Relaxed surfaces of HfY2N3 (P63/mmc)

Miller indices refer to the conventional cell with roughly a = 3.3 Å, c = 16.9 Å. A slab's termination, or an adsorbate's site, needn't be the most stable one. Unless it was free, the lattice is the bulk crystal's, which may come from another functional.

A (10-10) slab with HfNY2 beyond the crystal's formula (8 Hf, 22 N and 16 Y atoms, net moment 2.3 μB), relaxed in r2SCAN:
46
Lattice="3.3274 0 0 0 16.8388 0 0 0 26.8264" pbc="T T F"
Hf 0 12.629 8.004
N 1.664 11.288 8.578
N 1.664 13.97 8.578
Y 1.664 1.621 8.691
Y 1.664 6.799 8.691
Y 0 9.884 9.498
Y 0 15.375 9.498
N 0 2.824 9.663
N 0 5.595 9.663
N 1.664 0.069 10.354
N 1.664 8.351 10.354
Hf 1.664 4.21 10.626
Hf 1.664 12.629 10.581
Y 0 1.427 11.528
Y 0 6.993 11.528
N 0 11.245 11.459
N 0 14.013 11.459
Y 1.664 9.875 12.43
Y 1.664 15.384 12.43
N 1.664 2.863 12.477
N 1.664 5.557 12.477
N 0 0 13.413
Hf 0 4.21 13.43
N 0 8.419 13.413
Hf 0 12.629 13.397
N 1.664 11.282 14.35
N 1.664 13.976 14.35
Y 1.664 1.455 14.396
Y 1.664 6.964 14.396
Y 0 9.846 15.299
Y 0 15.412 15.299
N 0 2.826 15.368
N 0 5.594 15.368
Hf 1.664 4.21 16.246
Hf 1.664 12.629 16.2
N 1.664 8.488 16.473
N 1.664 16.77 16.473
N 0 11.244 17.164
N 0 14.015 17.164
Y 0 1.464 17.328
Y 0 6.955 17.328
Y 1.664 10.04 18.136
Y 1.664 15.218 18.136
N 1.664 2.869 18.248
N 1.664 5.551 18.248
Hf 0 4.21 18.822

A (10-10) slab with Y4 beyond the crystal's formula (8 Hf, 24 N and 20 Y atoms, net moment 6.6 μB), relaxed in r2SCAN:
52
Lattice="3.3274 0 0 0 16.8388 0 0 0 27.7869" pbc="T T F"
Y 1.664 1.601 7.676
Y 1.664 6.819 7.676
N 0 2.801 8.645
N 0 5.618 8.645
Y 0 9.895 8.555
Y 0 15.363 8.555
N 1.664 8.438 9.359
N 1.664 16.82 9.359
Hf 1.664 4.21 9.605
Hf 1.664 12.629 9.828
Y 0 1.422 10.535
Y 0 6.997 10.535
N 0 11.259 10.484
N 0 14 10.484
N 1.664 2.86 11.468
N 1.664 5.559 11.468
Y 1.664 9.869 11.505
Y 1.664 15.389 11.505
Hf 0 4.21 12.407
N 0 8.432 12.418
N 0 16.826 12.418
Hf 0 12.629 12.503
Y 1.664 1.445 13.405
Y 1.664 6.975 13.405
N 1.664 11.288 13.452
N 1.664 13.97 13.452
N 0 2.869 14.335
N 0 5.551 14.335
Y 0 9.864 14.382
Y 0 15.394 14.382
Hf 1.664 4.21 15.284
N 1.664 0.013 15.369
N 1.664 8.406 15.369
Hf 1.664 12.629 15.38
Y 0 1.45 16.282
Y 0 6.97 16.282
N 0 11.279 16.319
N 0 13.979 16.319
N 1.664 2.839 17.303
N 1.664 5.58 17.303
Y 1.664 9.842 17.252
Y 1.664 15.417 17.252
Hf 0 4.21 17.959
Hf 0 12.629 18.182
N 0 0.019 18.428
N 0 8.401 18.428
N 1.664 11.221 19.142
N 1.664 14.038 19.142
Y 1.664 1.476 19.232
Y 1.664 6.943 19.232
Y 0 10.02 20.111
Y 0 15.238 20.111

A (10-10) slab with HfNY4 beyond the crystal's formula (8 Hf, 22 N and 18 Y atoms, net moment 4.4 μB), relaxed in r2SCAN:
48
Lattice="3.3274 0 0 0 16.8388 0 0 0 27.7869" pbc="T T F"
Y 1.664 1.664 7.659
Y 0 15.434 8.509
Y 0 9.882 8.629
N 0 2.938 8.734
N 1.664 0.005 9.393
N 1.664 8.585 9.473
Hf 1.664 4.073 9.78
Hf 1.664 12.656 9.834
Y 0 7.055 10.409
Y 0 1.361 10.534
N 0 11.276 10.479
N 0 14.011 10.459
N 1.664 5.577 11.442
N 1.664 2.85 11.504
Y 1.664 9.872 11.527
Y 1.664 15.388 11.489
N 0 8.391 12.375
N 0 16.825 12.423
Hf 0 4.231 12.47
Hf 0 12.63 12.513
Y 1.664 1.437 13.419
Y 1.664 6.979 13.358
N 1.664 13.972 13.44
N 1.664 11.278 13.463
N 0 2.866 14.347
N 0 5.561 14.324
Y 0 9.86 14.429
Y 0 15.402 14.368
Hf 1.664 4.209 15.274
Hf 1.664 12.608 15.317
N 1.664 0.014 15.364
N 1.664 8.447 15.412
Y 0 1.451 16.298
Y 0 6.967 16.26
N 0 11.262 16.345
N 0 13.989 16.283
N 1.664 2.828 17.328
N 1.664 5.563 17.308
Y 1.664 15.478 17.253
Y 1.664 9.784 17.378
Hf 0 4.183 17.953
Hf 0 12.766 18.007
N 0 8.254 18.314
N 0 16.834 18.393
N 1.664 13.901 19.053
Y 1.664 6.957 19.158
Y 1.664 1.405 19.278
Y 0 15.175 20.128

A (10-10) slab (8 Hf, 24 N and 16 Y atoms, net moment 0.4 μB), relaxed in r2SCAN:
48
Lattice="3.3274 0 0 0 16.8388 0 0 0 29.708" pbc="T T F"
Hf 0 12.629 8.074
N 1.664 11.272 8.618
N 1.664 13.987 8.618
Y 0 9.843 9.579
Y 0 15.415 9.579
N 1.664 8.435 10.518
N 1.664 16.823 10.518
Hf 1.664 12.629 10.638
Y 0 1.389 11.463
Y 0 7.03 11.463
N 0 11.248 11.5
N 0 14.011 11.5
N 1.664 2.82 12.532
N 1.664 5.599 12.532
Y 1.664 9.851 12.455
Y 1.664 15.407 12.455
Hf 0 4.21 13.318
N 0 0.045 13.363
N 0 8.374 13.363
Hf 0 12.629 13.398
Y 1.664 1.439 14.379
Y 1.664 6.98 14.379
N 1.664 11.315 14.409
N 1.664 13.943 14.409
N 0 2.896 15.299
N 0 5.523 15.299
Y 0 9.859 15.329
Y 0 15.399 15.329
Hf 1.664 4.21 16.31
N 1.664 8.465 16.345
N 1.664 16.794 16.345
Hf 1.664 12.629 16.39
N 0 11.239 17.176
N 0 14.019 17.176
Y 0 1.432 17.253
Y 0 6.988 17.253
N 1.664 2.828 18.208
N 1.664 5.591 18.208
Y 1.664 9.809 18.245
Y 1.664 15.45 18.245
Hf 0 4.21 19.07
N 0 0.016 19.19
N 0 8.404 19.19
Y 1.664 1.424 20.129
Y 1.664 6.996 20.129
N 0 2.852 21.09
N 0 5.567 21.09
Hf 1.664 4.21 21.634

A (10-10) slab with Hf2Y4 beyond the crystal's formula (10 Hf, 24 N and 20 Y atoms, net moment 4.4 μB), relaxed in r2SCAN:
54
Lattice="3.3274 0 0 0 16.8388 0 0 0 29.708" pbc="T T F"
Hf 0 4.21 7.881
Y 1.664 1.537 8.524
Y 1.664 6.882 8.524
Y 0 9.903 9.541
Y 0 15.355 9.541
N 0 2.854 9.582
N 0 5.565 9.582
N 1.664 8.48 10.355
N 1.664 16.778 10.355
Hf 1.664 4.21 10.537
Hf 1.664 12.629 10.828
Y 0 1.43 11.442
Y 0 6.989 11.442
N 0 11.261 11.47
N 0 13.997 11.47
N 1.664 2.86 12.426
N 1.664 5.559 12.426
Y 1.664 9.854 12.476
Y 1.664 15.404 12.476
Hf 0 4.21 13.374
N 0 8.423 13.382
N 0 16.835 13.382
Hf 0 12.629 13.488
Y 1.664 1.434 14.345
Y 1.664 6.985 14.345
N 1.664 11.29 14.437
N 1.664 13.968 14.437
N 0 2.871 15.271
N 0 5.549 15.271
Y 0 9.854 15.363
Y 0 15.405 15.363
Hf 1.664 4.21 16.22
N 1.664 0.003 16.326
N 1.664 8.416 16.326
Hf 1.664 12.629 16.334
Y 0 1.435 17.232
Y 0 6.985 17.232
N 0 11.279 17.282
N 0 13.979 17.282
N 1.664 2.841 18.238
N 1.664 5.578 18.238
Y 1.664 9.85 18.266
Y 1.664 15.409 18.266
Hf 0 4.21 18.88
Hf 0 12.629 19.171
N 0 0.061 19.353
N 0 8.359 19.353
N 1.664 11.274 20.126
N 1.664 13.984 20.126
Y 1.664 1.484 20.167
Y 1.664 6.936 20.167
Y 0 9.957 21.184
Y 0 15.302 21.184
Hf 1.664 12.629 21.827

A (10-10) slab with Hf3NY2 beyond the crystal's formula (10 Hf, 22 N and 16 Y atoms, net moment 0.6 μB), relaxed in r2SCAN:
48
Lattice="3.3274 0 0 0 16.8388 0 0 0 26.8264" pbc="T T F"
Hf 0 4.21 7.945
Hf 0 12.629 8.027
Y 1.664 1.514 8.603
Y 1.664 6.905 8.603
N 1.664 11.292 8.598
N 1.664 13.966 8.598
Y 0 9.899 9.526
Y 0 15.359 9.526
N 0 2.862 9.619
N 0 5.557 9.619
N 1.664 0.04 10.388
N 1.664 8.38 10.388
Hf 1.664 4.21 10.597
Hf 1.664 12.629 10.599
Y 0 1.444 11.49
Y 0 6.976 11.49
N 0 11.256 11.494
N 0 14.002 11.494
Y 1.664 9.851 12.448
Y 1.664 15.407 12.448
N 1.664 2.861 12.478
N 1.664 5.559 12.478
N 0 0 13.413
Hf 0 4.21 13.414
N 0 8.419 13.413
Hf 0 12.629 13.412
N 1.664 11.28 14.348
N 1.664 13.978 14.348
Y 1.664 1.432 14.379
Y 1.664 6.988 14.379
N 0 2.837 15.332
N 0 5.583 15.332
Y 0 9.863 15.337
Y 0 15.395 15.337
Hf 1.664 4.21 16.227
Hf 1.664 12.629 16.23
N 1.664 8.459 16.438
N 1.664 16.799 16.438
N 0 11.282 17.207
N 0 13.976 17.207
Y 0 1.48 17.301
Y 0 6.939 17.301
N 1.664 2.873 18.228
N 1.664 5.547 18.228
Y 1.664 9.934 18.224
Y 1.664 15.325 18.224
Hf 0 4.21 18.799
Hf 0 12.629 18.882
